Relaxed surfaces of Y11Fe12C18 (Pmm2)

Miller indices refer to the conventional cell with roughly a = 7.1 Å, b = 10.7 Å, c = 7.2 Å. A slab's termination, or an adsorbate's site, needn't be the most stable one. Unless it was free, the lattice is the bulk crystal's, which may come from another functional.

A (001) slab (36 C, 24 Fe and 22 Y atoms, net moment 38.1 μB), relaxed in r2SCAN with the first 29 atoms held:
82
Lattice="6.8281 0 0 0 10.2074 0 0 0 28.0397" pbc="T T F"
C 1.792 1.77 11.687
C 5.037 1.77 11.687
C 1.692 5.104 11.707
C 5.136 5.104 11.707
C 1.792 8.438 11.687
C 5.037 8.438 11.687
Y 0 3.267 12.841
Y 3.414 3.402 12.819
Y 3.414 6.805 12.819
Y 0 6.941 12.841
Y 3.414 0 12.862
C 3.414 0 15.224
C 0 3.384 15.199
C 3.414 3.398 15.178
C 0 6.823 15.199
C 3.414 6.809 15.178
C 0 0 15.395
Y 1.701 5.104 15.523
Y 5.127 5.104 15.523
Y 1.701 1.684 15.572
Y 5.128 1.684 15.572
Y 1.701 8.523 15.572
Y 5.128 8.523 15.572
C 0 3.422 16.64
C 3.414 3.391 16.615
C 0 6.785 16.64
C 3.414 6.816 16.615
C 3.414 0 16.674
C 0 0 16.788
C 0 3.395 7.737
C 3.414 3.402 7.701
C 0 6.812 7.737
C 3.414 6.806 7.701
C 0 0 7.843
C 3.414 0 7.758
Y 1.712 5.104 7.902
Y 5.116 5.104 7.902
Y 1.714 1.705 7.962
Y 5.114 1.705 7.962
Y 1.714 8.502 7.962
Y 5.114 8.502 7.962
C 0 3.437 9.133
C 3.414 3.398 9.103
C 0 6.771 9.133
C 3.414 6.81 9.103
C 0 0 9.23
C 3.414 0 9.159
Fe 3.414 1.715 10.451
Fe 1.701 3.415 10.453
Fe 5.127 3.415 10.453
Fe 0 5.104 10.485
Fe 3.414 5.104 10.454
Fe 1.701 6.793 10.453
Fe 5.127 6.793 10.453
Fe 3.414 8.493 10.451
Fe 1.713 0 10.567
Fe 5.115 0 10.567
Fe 0 1.681 10.556
Fe 0 8.526 10.556
Fe 3.414 1.742 17.973
Fe 1.692 3.421 17.968
Fe 5.136 3.421 17.968
Fe 0 5.104 17.998
Fe 3.414 5.104 17.962
Fe 1.692 6.787 17.968
Fe 5.136 6.787 17.968
Fe 3.414 8.465 17.973
Fe 1.75 0 18.099
Fe 5.078 0 18.099
Fe 0 1.694 18.091
Fe 0 8.513 18.091
C 1.796 1.773 19.233
C 5.033 1.773 19.233
C 1.681 5.104 19.24
C 5.147 5.104 19.24
C 1.796 8.434 19.233
C 5.033 8.434 19.233
Y 3.414 0 20.343
Y 0 3.233 20.326
Y 3.414 3.424 20.286
Y 3.414 6.784 20.286
Y 0 6.974 20.326

A (011) slab (36 C, 24 Fe and 22 Y atoms, net moment 35.1 μB), relaxed in r2SCAN with the first 29 atoms held:
82
Lattice="6.8281 0 0 0 12.6831 0 0 0 26.5143" pbc="T T F"
Fe 1.731 0.071 10.852
Fe 5.097 0.071 10.852
C 0 9.138 11.714
C 3.414 9.148 11.676
Y 1.701 7.122 11.813
Y 5.127 7.122 11.813
Fe 3.414 11.287 11.776
Fe 0 11.383 11.846
C 3.414 5.544 12.548
C 0 5.546 12.573
Y 3.414 1.435 12.701
Fe 1.699 9.926 12.779
Fe 5.129 9.926 12.779
C 1.792 11.996 12.806
C 5.037 11.996 12.806
C 0 6.431 13.71
C 3.414 6.392 13.709
Fe 0 8.588 13.801
Fe 3.414 8.573 13.781
Y 1.701 4.399 13.882
Y 5.128 4.399 13.882
C 3.414 2.837 14.602
Y 0 11.477 14.623
C 0 2.939 14.74
Y 3.414 11.354 14.685
Fe 1.699 7.216 14.777
Fe 5.129 7.216 14.777
C 1.692 9.325 14.801
C 5.136 9.325 14.801
Y 1.708 0.195 7.815
Y 5.12 0.195 7.815
Fe 3.414 4.122 7.925
Fe 0 4.117 7.99
C 3.414 2.17 8.097
C 0 2.168 8.177
C 3.414 11.336 8.464
C 0 11.371 8.534
Y 3.414 6.894 8.644
C 1.708 4.753 8.722
C 5.12 4.753 8.722
Y 0 6.84 8.719
Fe 1.713 2.757 8.903
Fe 5.115 2.757 8.903
Y 1.709 9.978 9.698
Y 5.119 9.978 9.698
C 3.414 12.007 9.72
C 0 12.044 9.775
Fe 3.414 1.384 9.894
Fe 0 1.404 10.025
C 0 8.345 10.51
C 3.414 8.33 10.479
Y 3.414 4.171 10.682
C 1.778 2.175 10.754
C 5.05 2.175 10.754
Y 0 4.022 10.82
Fe 3.414 5.943 15.718
C 3.414 3.707 15.774
C 0 3.811 15.859
Fe 0 5.99 15.865
Y 1.682 1.703 15.979
Y 5.146 1.703 15.979
Fe 1.742 4.684 16.747
Fe 5.086 4.684 16.747
C 1.816 6.703 16.712
C 5.012 6.703 16.712
Y 0 8.826 16.734
Y 3.414 8.873 16.675
C 0 12.61 16.929
C 3.414 0.005 16.967
C 0 11.17 17.055
C 3.414 11.263 17.111
Fe 3.414 3.147 17.737
Fe 0 3.415 17.853
C 0 0.934 18.05
C 3.414 1.128 17.974
C 1.849 3.828 18.424
C 4.98 3.828 18.424
Y 1.689 11.767 18.547
Y 5.139 11.767 18.547
Y 3.414 5.95 18.567
Fe 1.6 1.938 18.776
Fe 5.229 1.938 18.776
